Relaxed crystal structures

ThTiCl8 (C2), relaxed in r2SCAN+rVV10:
{"group": "I2", "cell": {"a": 6.363, "b": 14.972, "c": 6.289, "beta": 109.71}, "sites": [["Th", "2a", 0, 0, 0], ["Ti", "2b", 0, 0.3314, 0.5], ["Cl", "4c", 0.7751, 0.2385, 0.2638], ["Cl", "4c", 0.7295, 0.8535, 0.7736], ["Cl", "4c", 0.7273, 0.9613, 0.2407], ["Cl", "4c", 0.2649, 0.111, 0.2669]]}

ThSnCl8 (C2), relaxed in r2SCAN+rVV10:
{"group": "I2", "cell": {"a": 6.383, "b": 13.546, "c": 6.158, "beta": 99.15}, "sites": [["Th", "2a", 0, 0, 0], ["Sn", "2b", 0, 0.2893, 0.5], ["Cl", "4c", 0.8159, 0.1716, 0.2381], ["Cl", "4c", 0.7842, 0.8151, 0.7869], ["Cl", "4c", 0.7127, 0.9187, 0.249], ["Cl", "4c", 0.3072, 0.0675, 0.2766]]}

ThZrBr8 (C2), relaxed in r2SCAN+rVV10:
{"group": "I2", "cell": {"a": 6.826, "b": 15.784, "c": 6.808, "beta": 109.99}, "sites": [["Th", "2a", 0, 0, 0], ["Zr", "2b", 0, 0.3334, 0.5], ["Br", "4c", 0.7605, 0.2336, 0.2498], ["Br", "4c", 0.7385, 0.8557, 0.7641], ["Br", "4c", 0.7345, 0.9685, 0.2423], ["Br", "4c", 0.2637, 0.1097, 0.2679]]}

ThZrCl8 (C2), relaxed in r2SCAN+rVV10:
{"group": "I2", "cell": {"a": 6.428, "b": 13.658, "c": 6.234, "beta": 101.08}, "sites": [["Th", "2a", 0, 0, 0], ["Zr", "2b", 0, 0.2939, 0.5], ["Cl", "4c", 0.8258, 0.1745, 0.238], ["Cl", "4c", 0.78, 0.823, 0.7863], ["Cl", "4c", 0.7201, 0.9235, 0.247], ["Cl", "4c", 0.3108, 0.0716, 0.2744]]}

ThTiBr4Cl4 (C2), relaxed in r2SCAN+rVV10:
{"group": "I2", "cell": {"a": 6.632, "b": 15.069, "c": 6.588, "beta": 110.42}, "sites": [["Th", "2a", 0, 0, 0], ["Ti", "2b", 0, 0.3249, 0.5], ["Cl", "4c", 0.7813, 0.2325, 0.272], ["Br", "4c", 0.7317, 0.8458, 0.7676], ["Br", "4c", 0.7312, 0.9624, 0.2487], ["Cl", "4c", 0.2624, 0.1067, 0.2643]]}

ThTiBr8 (I-4), relaxed in r2SCAN+rVV10:
{"group": "I-4", "cell": {"a": 6.646, "c": 15.325}, "sites": [["Th", "2a", 0, 0, 0], ["Ti", "2d", 0, 0.5, 0.75], ["Br", "8g", 0.266, 0.8039, 0.1729], ["Br", "8g", 0.219, 0.3082, 0.0733]]}

ThTiBr4Cl4 (I-4), relaxed in r2SCAN+rVV10:
{"group": "I-4", "cell": {"a": 6.389, "c": 15.25}, "sites": [["Th", "2a", 0, 0, 0], ["Ti", "2d", 0, 0.5, 0.75], ["Br", "8g", 0.2642, 0.7884, 0.1726], ["Cl", "8g", 0.2205, 0.2978, 0.0704]]}

ThTiBr8 (P-43m), relaxed in r2SCAN+rVV10:
{"group": "P-43m", "cell": {"a": 7.612}, "sites": [["Th", "1a", 0, 0, 0], ["Ti", "1b", 0.5, 0.5, 0.5], ["Br", "4e", 0.2052, 0.2052, 0.2052], ["Br", "4e", 0.6768, 0.6768, 0.6768]]}

ThTiBr8 (Cm), relaxed in r2SCAN+rVV10:
{"group": "Cm", "cell": {"a": 7.515, "b": 7.838, "c": 11.555, "beta": 100.35}, "sites": [["Th", "2a", 0, 0, 0], ["Ti", "2a", 0.3574, 0, 0.4601], ["Br", "2a", 0.0743, 0, 0.3326], ["Br", "2a", 0.2057, 0, 0.8288], ["Br", "2a", 0.5787, 0, 0.3448], ["Br", "2a", 0.7122, 0, 0.8206], ["Br", "4b", 0.2682, 0.2568, 0.1065], ["Br", "4b", 0.3877, 0.2394, 0.5787]]}
